Relaxed point defects in Sc4SeS5 (C2/m)

Each is one defect in a periodic cell, named by the atoms that it adds and removes. Nearby atoms may have rearranged, and its site needn't be the most stable one. Unless it was free, the lattice is the bulk crystal's, which may come from another functional.

Te in place of one S atom (S24Sc20Se5Te, charge +2), loosely relaxed in r2SCAN:
50
Lattice="8.0656 -5.5981 -0.0154 -2.0273 -7.4641 7.3779 -6.0383 -5.5981 -7.3625" pbc="T T T"
S -0.844 -9.322 -6.411
Sc 1.511 -13.061 -5.363
Sc 1.561 -9.336 -5.401
S -4.156 -7.514 -5.055
S -4.063 -3.796 -4.975
S 1.015 -14.908 -3.666
S 0.983 -11.154 -3.668
S 1.261 -7.466 -3.683
Te -2.013 -6.172 -2.91
S -1.891 -8.626 -2.596
S -1.971 -13.013 -2.425
S -2.01 -1.964 -2.395
Sc 0.472 -13.039 -1.978
Sc 0.597 -9.254 -1.993
Sc 0.704 -5.602 -1.98
S -5.192 -11.192 -1.008
S 2.89 -9.304 -0.952
S 2.934 -5.644 -0.964
Sc -2.7 -14.968 -0.939
S 2.872 -13.059 -0.947
Sc 5.427 -5.579 -0.912
Sc -2.744 -11.35 -0.76
Sc 5.353 -9.191 -0.675
Sc -2.76 -7.491 -0.472
Se -0.047 -11.129 -0.056
Se -0.013 -14.928 -0.016
Se -0.036 -3.783 -0.049
Se 0.012 -7.436 0.057
Sc -5.44 -13.097 0.802
Sc 2.684 -3.747 0.82
Sc 2.641 -11.182 0.89
Sc -5.436 -9.359 0.9
S -2.897 -13.12 0.962
S -2.893 -9.452 1.044
Sc 2.642 -7.443 0.969
S 5.17 -7.409 1.036
S -2.888 -5.524 1.073
Sc -0.451 -13.073 1.966
Sc -0.444 -9.322 2.029
Sc -0.413 -5.579 2.041
S 1.952 -13.049 2.41
S 1.956 -9.338 2.465
S 1.997 -5.55 2.467
S -1.061 -11.231 3.672
S -1.039 -7.468 3.684
S 4.079 -11.218 4.898
Sc -1.582 -9.353 5.37
Sc -1.566 -5.596 5.371
S 0.827 -9.37 6.324
Se -2.046 -7.48 7.352

Te in place of one S atom (S24Sc20Se5Te, charge +4), loosely relaxed in r2SCAN:
50
Lattice="8.0656 -5.5981 -0.0154 -2.0273 -7.4641 7.3779 -6.0383 -5.5981 -7.3625" pbc="T T T"
S -0.864 -9.323 -6.308
Sc 1.411 -9.363 -5.303
Sc -6.449 -7.499 -5.292
S 3.983 -9.386 -4.967
S -4.026 -7.435 -4.909
Te -1.915 -3.966 -3.767
S 1.017 -11.224 -3.646
S 0.959 -7.463 -3.645
S -1.983 -13.115 -2.424
S -1.963 -9.344 -2.423
S -1.962 -1.949 -2.418
Sc 0.433 -13.103 -1.981
Sc 0.463 -9.371 -1.938
Sc 0.845 -5.66 -1.865
S 2.872 -13.083 -1.035
S -5.206 -11.234 -1
S 2.898 -9.325 -0.953
Sc -2.638 -14.958 -0.882
Sc -2.689 -11.253 -0.906
S 2.988 -5.638 -0.898
Sc -2.744 -7.712 -0.756
Sc 5.455 -5.489 -0.734
Sc 5.326 -9.215 -0.612
Se -0.016 -14.998 0.042
Se -0.017 -11.232 0.021
Se -0.024 -7.452 -0.035
Se 0.002 -3.795 -0.025
Se 0.004 -0.042 0.025
Sc -5.376 -13.169 0.738
Sc -5.43 -9.302 0.776
S -2.844 -5.672 0.848
Sc 2.66 -11.237 0.863
S -2.902 -13.067 1.036
S -2.916 -9.407 1.017
Sc 2.655 -7.521 0.998
Sc 2.65 -3.754 1.001
S 5.203 -7.419 1.073
Sc -0.43 -13.131 1.977
Sc -0.467 -9.348 1.979
Sc -0.474 -5.628 2.027
S 1.972 -13.118 2.414
S 1.914 -9.405 2.462
S 1.938 -5.632 2.484
S 7.014 -9.368 3.677
S -1.068 -7.522 3.688
S -1.051 -11.263 3.761
S 4.06 -11.259 4.972
Sc -1.553 -5.634 5.379
Sc -1.399 -9.335 5.452
S 0.889 -9.447 6.374

Te in place of one S atom (S24Sc20Se5Te, charge +3, atomic moments summing to 0.6 μB), loosely relaxed in r2SCAN:
50
Lattice="8.0656 -5.5981 -0.0154 -2.0273 -7.4641 7.3779 -6.0383 -5.5981 -7.3625" pbc="T T T"
S -0.835 -9.279 -6.381
Sc 1.586 -9.336 -5.391
Sc 1.479 -13.037 -5.332
S -4.1 -7.45 -5.024
S -4.034 -3.812 -4.952
S 1.013 -14.892 -3.68
S 1.216 -7.46 -3.656
S 1.048 -11.164 -3.649
Te -2.167 -6.669 -3.162
S -1.903 -9.006 -2.526
S -1.965 -12.999 -2.441
S 6.051 -7.51 -2.385
Sc 0.461 -13.04 -1.966
Sc 0.656 -9.29 -1.959
Sc 0.766 -5.61 -1.955
S -5.192 -11.139 -1.028
S 2.949 -5.628 -0.966
Sc -2.693 -14.918 -0.929
S 2.867 -13.059 -0.934
S 2.92 -9.289 -0.935
Sc 5.459 -5.527 -0.895
Sc -2.724 -11.278 -0.822
Sc 5.358 -9.099 -0.634
Sc -2.779 -7.543 -0.5
Se -0.014 -14.922 0.001
Se -0.029 -11.133 -0.041
Se -0.01 -7.424 0.004
Se -0.023 -3.761 -0.04
Sc -5.413 -13.019 0.715
Sc 2.719 -3.741 0.806
S -2.903 -13.061 0.947
Sc 2.649 -11.179 0.908
Sc -5.444 -9.342 0.938
Sc 2.624 -7.44 0.987
S -2.866 -5.531 0.985
S -2.9 -9.443 1.066
S 5.161 -7.351 1.077
Sc -0.464 -13.055 1.966
Sc -0.466 -9.329 2.038
Sc -0.438 -5.571 2.031
S 1.938 -13.034 2.433
S 1.977 -5.522 2.442
S 1.937 -9.325 2.468
S -1.127 -11.247 3.69
S -1.049 -7.457 3.677
S 4.075 -11.181 4.907
Sc 6.495 -11.179 5.348
Sc -1.585 -9.334 5.375
S 0.826 -9.356 6.327
Se 6.03 -13.065 7.354

Te in place of one S atom (S24Sc20Se5Te), loosely relaxed in r2SCAN:
50
Lattice="8.0656 -5.5981 -0.0154 -2.0273 -7.4641 7.3779 -6.0383 -5.5981 -7.3625" pbc="T T T"
S -0.854 -9.307 -6.372
Sc 1.552 -13.067 -5.389
Sc 1.544 -9.334 -5.389
S -4.101 -7.49 -4.987
S 1.035 -11.197 -3.679
S -7.048 -9.33 -3.674
S 1.067 -7.476 -3.69
Te -2.1 -5.602 -2.731
S -1.949 -13.069 -2.42
S -1.952 -9.361 -2.392
S -1.953 -1.833 -2.385
Sc 0.473 -13.061 -1.993
Sc 0.474 -9.328 -1.995
Sc 0.574 -5.596 -1.993
S 2.872 -13.07 -0.991
S -5.183 -11.204 -0.983
S 2.868 -9.311 -0.981
S 2.916 -5.602 -0.994
Sc -2.675 -14.93 -0.875
Sc -2.673 -11.22 -0.862
Sc 5.418 -5.573 -0.856
Sc 5.368 -9.254 -0.807
Sc -2.695 -7.545 -0.787
Se 0.001 -14.927 -0.004
Se -8.053 -13.061 0.019
Se 0.011 -11.195 0.001
Se -0.005 -7.452 -0.005
Se -0.009 -3.741 -0.019
Sc 2.675 -3.734 0.844
Sc -5.372 -13.061 0.886
Sc 2.684 -11.191 0.863
Sc -5.391 -9.325 0.87
Sc 2.668 -7.458 0.875
S -2.855 -13.075 0.981
S -2.878 -9.378 1.038
S 5.178 -7.422 1.023
S -2.867 -5.597 0.987
Sc -0.45 -13.063 1.99
Sc -0.45 -9.328 1.996
Sc -0.467 -5.596 1.993
S 1.934 -16.77 2.376
S 1.973 -13.057 2.408
S 1.973 -9.326 2.416
S 1.956 -5.587 2.405
S -0.952 -11.181 3.693
S -1.008 -7.46 3.685
S 4.094 -11.194 4.952
Sc -1.553 -9.322 5.379
Sc -1.547 -5.592 5.384
S 0.851 -9.324 6.376

Te in place of one S atom (S24Sc20Se5Te, charge +1, atomic moments summing to 0.6 μB), relaxed in r2SCAN:
50
Lattice="8.0656 -5.5981 -0.0154 -2.0273 -7.4641 7.3779 -6.0383 -5.5981 -7.3625" pbc="T T T"
S -0.843 -9.31 -6.359
Sc 1.562 -13.061 -5.384
Sc 1.557 -9.344 -5.377
S -4.07 -7.459 -4.978
S -4.056 -3.768 -4.952
S 1.051 -11.203 -3.676
S 1.059 -7.474 -3.689
Te -2.186 -5.58 -2.68
S -1.948 -13.083 -2.408
S -1.962 -9.386 -2.393
Sc 0.477 -13.07 -1.991
Sc 0.476 -9.335 -1.993
Sc 0.645 -5.586 -2.012
S 2.865 -13.093 -0.979
S -5.182 -11.191 -0.987
S 2.861 -9.294 -0.978
S 2.924 -5.594 -0.993
Sc -2.67 -14.94 -0.864
Sc -2.671 -11.249 -0.854
Sc 5.433 -5.544 -0.862
Sc 5.339 -9.133 -0.773
Sc -2.728 -7.655 -0.758
Se 0.008 -14.944 0.011
Se -8.051 -13.058 0.017
Se 0.013 -11.2 0.002
Se -0.021 -7.436 -0.041
Se -0.01 -3.738 -0.038
Sc -5.376 -13.069 0.823
Sc 2.68 -11.193 0.856
Sc -5.401 -9.336 0.896
Sc 2.654 -7.448 0.883
S -2.847 -5.593 0.877
Sc 2.689 -3.729 0.851
S -2.871 -13.085 1.016
S 5.172 -7.375 1.048
S -2.886 -9.409 1.059
Sc -0.439 -13.069 1.981
Sc -0.445 -9.326 1.992
Sc -0.471 -5.59 1.985
S 1.98 -13.055 2.418
S 1.971 -9.323 2.412
S 1.945 -5.577 2.405
S -0.974 -11.186 3.681
S 7.047 -9.326 3.658
S -1.018 -7.455 3.669
S 4.097 -11.181 4.942
S -3.985 -9.273 4.98
Sc -1.548 -9.312 5.374
Sc -1.541 -5.591 5.374
S 0.856 -9.345 6.36

Te in place of one S atom (S24Sc20Se5Te, charge +4), relaxed in HSE06:
50
Lattice="8.0656 -5.5981 -0.0154 -2.0273 -7.4641 7.3779 -6.0383 -5.5981 -7.3625" pbc="T T T"
S -0.87 -9.311 -6.313
Sc 1.395 -9.371 -5.294
Sc -6.465 -7.498 -5.307
S -4.048 -7.43 -4.927
S -4.072 -3.793 -4.943
Te -1.936 -3.969 -3.745
S 1.036 -11.222 -3.643
S 0.966 -7.472 -3.642
S -1.955 -13.125 -2.411
S -1.96 -9.339 -2.411
S -1.944 -1.948 -2.426
Sc 0.452 -13.106 -1.978
Sc 0.462 -9.377 -1.929
Sc 0.862 -5.658 -1.87
S 2.878 -13.08 -1.015
S -5.218 -11.238 -0.98
Sc -2.63 -14.959 -0.876
Sc -2.69 -11.265 -0.916
S 2.886 -9.317 -0.939
S 2.989 -5.635 -0.878
Sc -2.739 -7.719 -0.745
Sc 5.445 -5.473 -0.729
Sc 5.315 -9.199 -0.637
Se -0.016 -11.239 0.019
Se -0.031 -7.451 -0.041
Se -0.011 -3.797 -0.045
Se 0.003 -0.039 0.026
Se -0.01 -15.008 0.054
Sc -5.38 -13.176 0.733
Sc -5.431 -9.302 0.787
S -2.836 -5.663 0.811
Sc 2.662 -11.234 0.871
S -2.902 -13.068 1.031
S -2.906 -9.423 1.011
Sc 2.653 -7.514 1
S 5.206 -7.409 1.049
Sc 2.64 -3.755 0.999
Sc -0.436 -13.134 1.973
Sc -0.46 -9.345 1.982
Sc -0.486 -5.624 2.023
S 1.961 -13.119 2.411
S 1.913 -9.401 2.453
S 1.915 -5.631 2.471
S 7.019 -9.363 3.673
S -1.068 -7.521 3.686
S -1.041 -11.271 3.765
S 4.068 -11.257 4.981
Sc -1.385 -9.336 5.447
Sc -1.553 -5.629 5.375
S 0.893 -9.457 6.386

Te in place of one S atom (S24Sc20Se5Te, charge +3, atomic moments summing to 0.6 μB), relaxed in HSE06:
50
Lattice="8.0656 -5.5981 -0.0154 -2.0273 -7.4641 7.3779 -6.0383 -5.5981 -7.3625" pbc="T T T"
S -0.828 -9.282 -6.404
Sc 1.578 -9.336 -5.395
Sc 1.487 -13.034 -5.331
S -4.093 -7.437 -5.023
S -4.053 -3.819 -4.959
S 1.019 -14.891 -3.677
S 1.042 -11.163 -3.651
S 1.204 -7.456 -3.66
Te -2.165 -6.678 -3.187
S -1.89 -8.976 -2.526
S -1.948 -12.997 -2.428
S -2 -1.912 -2.37
Sc 0.472 -13.04 -1.959
Sc 0.661 -9.283 -1.964
Sc 0.783 -5.604 -1.96
S -5.198 -11.138 -1.013
Sc -2.689 -14.921 -0.935
S 2.866 -13.06 -0.913
S 2.915 -9.288 -0.911
S 2.952 -5.629 -0.946
Sc 5.468 -5.527 -0.908
Sc -2.734 -11.295 -0.814
Sc 5.358 -9.09 -0.641
Sc -2.782 -7.547 -0.5
Se -0.016 -14.923 0
Se -0.04 -11.125 -0.046
Se -0.01 -7.416 -0.009
Se -0.022 -3.767 -0.041
Se -0.007 -0.006 -0.007
Sc -5.417 -13.022 0.72
Sc 2.724 -3.741 0.823
Sc 2.611 -14.943 0.926
S -2.906 -13.077 0.946
Sc 2.642 -11.183 0.919
Sc 2.626 -7.439 0.996
S -2.862 -5.524 0.971
S -2.902 -9.455 1.052
S 5.171 -7.338 1.068
Sc -0.475 -13.055 1.957
Sc -0.472 -9.324 2.029
Sc -0.437 -5.575 2.033
S 1.915 -13.037 2.431
S 1.971 -5.524 2.443
S 1.919 -9.325 2.467
S -1.124 -11.247 3.684
S -1.046 -7.461 3.68
S 4.091 -11.18 4.905
Sc -1.58 -9.339 5.381
Sc -1.565 -5.583 5.368
S 0.825 -9.364 6.344

Te in place of one S atom (S24Sc20Se5Te, charge +2), relaxed in HSE06:
50
Lattice="8.0656 -5.5981 -0.0154 -2.0273 -7.4641 7.3779 -6.0383 -5.5981 -7.3625" pbc="T T T"
S -0.837 -9.321 -6.427
Sc 1.517 -13.055 -5.366
Sc 1.558 -9.335 -5.407
S -4.154 -7.507 -5.044
S -4.079 -3.8 -4.981
S 1.019 -14.904 -3.666
S 0.978 -11.148 -3.671
S 1.264 -7.465 -3.682
Te -2.002 -6.178 -2.938
S -1.875 -8.592 -2.594
S -1.957 -13.014 -2.41
S -1.994 -1.967 -2.387
Sc 0.481 -13.034 -1.975
Sc 0.603 -9.248 -1.996
Sc 0.719 -5.6 -1.984
S -5.202 -11.197 -0.993
Sc -2.694 -14.972 -0.941
S 2.874 -13.057 -0.934
S 2.885 -9.302 -0.934
S 2.934 -5.646 -0.942
Sc 5.436 -5.584 -0.912
Sc -2.755 -11.371 -0.752
Sc 5.355 -9.194 -0.684
Sc -2.758 -7.49 -0.476
Se -0.058 -11.123 -0.063
Se -0.033 -3.791 -0.051
Se -0.016 -14.925 -0.021
Se 0.013 -7.43 0.045
Sc -5.449 -13.102 0.808
Sc 2.687 -3.741 0.831
Sc 2.632 -11.185 0.894
Sc -5.449 -9.362 0.901
S -2.904 -13.139 0.967
S -2.893 -9.459 1.024
Sc 2.642 -7.445 0.979
S 5.177 -7.409 1.027
S -2.888 -5.518 1.06
Sc -0.463 -13.071 1.961
Sc -0.446 -9.318 2.023
Sc -0.417 -5.581 2.042
S 1.93 -13.051 2.402
S 1.946 -9.343 2.463
S 1.985 -5.547 2.459
S -1.057 -11.228 3.671
S -1.038 -7.472 3.687
S 4.087 -11.223 4.903
Sc -1.575 -9.354 5.379
Sc -1.567 -5.596 5.371
S 0.829 -9.371 6.339
Se -2.046 -7.478 7.35

Te in place of one S atom (S24Sc20Se5Te, charge +1, atomic moments summing to 0.6 μB), relaxed in HSE06:
50
Lattice="8.0656 -5.5981 -0.0154 -2.0273 -7.4641 7.3779 -6.0383 -5.5981 -7.3625" pbc="T T T"
S -0.833 -9.323 -6.412
Sc 1.569 -13.06 -5.364
Sc 1.539 -9.337 -5.39
S -4.085 -7.473 -4.985
S 1.033 -11.183 -3.669
S -7.037 -9.322 -3.661
S 1.061 -7.466 -3.684
Te -2.098 -5.62 -2.869
S -1.933 -13.043 -2.427
S -1.948 -9.214 -2.368
S -1.962 -1.967 -2.372
Sc 0.481 -13.053 -1.984
Sc 0.496 -9.314 -1.977
Sc 0.672 -5.591 -1.986
S 2.879 -13.057 -0.954
S -5.189 -11.189 -0.979
S 2.933 -5.616 -0.957
Sc -2.671 -14.926 -0.908
Sc -2.678 -11.196 -0.898
S 2.877 -9.31 -0.94
Sc 5.442 -5.595 -0.886
Sc 5.355 -9.242 -0.688
Sc -2.718 -7.548 -0.658
Se -0.007 -14.929 -0.011
Se -0.003 -11.177 -0.004
Se -0.001 -7.431 0
Se -0.003 -3.761 -0.012
Se 0.008 -0.013 -0.007
Sc -5.378 -13.06 0.846
S -2.86 -13.057 0.933
Sc 2.658 -11.195 0.896
Sc -5.422 -9.336 0.887
Sc 2.661 -7.459 0.924
Sc 2.692 -3.728 0.863
S 5.193 -7.416 1.04
S -2.867 -5.591 1.022
S -2.89 -9.39 1.051
Sc -0.472 -13.067 1.967
Sc -0.455 -9.324 2.006
Sc -0.439 -5.594 2.02
S 1.934 -16.803 2.382
S 1.935 -13.066 2.412
S 1.95 -9.326 2.438
S 1.97 -5.576 2.427
S -0.969 -11.197 3.69
S -1.017 -7.471 3.695
S 4.102 -11.218 4.944
Sc -1.543 -9.34 5.39
Sc -1.544 -5.597 5.385
S 0.846 -9.344 6.378

Te in place of one S atom (S24Sc20Se5Te), relaxed in HSE06:
50
Lattice="8.0656 -5.5981 -0.0154 -2.0273 -7.4641 7.3779 -6.0383 -5.5981 -7.3625" pbc="T T T"
S -0.847 -9.307 -6.387
Sc 1.552 -13.066 -5.39
Sc 1.546 -9.33 -5.39
S -4.106 -7.483 -4.985
S 1.035 -11.196 -3.682
S -7.047 -9.33 -3.673
S 1.068 -7.474 -3.684
Te -2.103 -5.603 -2.765
S -1.938 -13.065 -2.411
S -1.938 -9.357 -2.383
S -1.942 -1.835 -2.382
Sc 0.478 -13.06 -1.992
Sc 0.479 -9.331 -1.992
Sc 0.579 -5.593 -1.988
S 2.871 -13.072 -0.978
S -5.185 -11.207 -0.971
S 2.867 -9.313 -0.966
S 2.911 -5.601 -0.976
Sc -2.672 -14.927 -0.878
Sc -2.668 -11.215 -0.864
Sc 5.423 -5.576 -0.861
Sc 5.373 -9.251 -0.813
Sc -2.691 -7.544 -0.792
Se -0.001 -14.925 -0.008
Se -8.051 -13.061 0.02
Se 0.011 -11.196 0.004
Se -0.004 -7.454 -0.005
Se -0.007 -3.74 -0.016
Sc -5.376 -13.061 0.889
Sc 2.681 -11.195 0.866
Sc -5.4 -9.331 0.872
Sc 2.664 -7.459 0.881
Sc 2.673 -3.73 0.851
S -2.855 -13.073 0.97
S -2.879 -9.378 1.026
S 5.184 -7.422 1.014
S -2.863 -5.595 0.971
Sc -0.459 -13.065 1.988
Sc -0.456 -9.327 1.994
Sc -0.472 -5.597 1.99
S 1.93 -16.778 2.378
S 1.957 -13.061 2.399
S 1.96 -9.329 2.409
S 1.944 -5.585 2.399
S -0.951 -11.182 3.693
S -1.009 -7.46 3.685
S 4.105 -11.195 4.961
Sc -1.551 -9.324 5.381
Sc -1.542 -5.594 5.387
S 0.847 -9.323 6.392
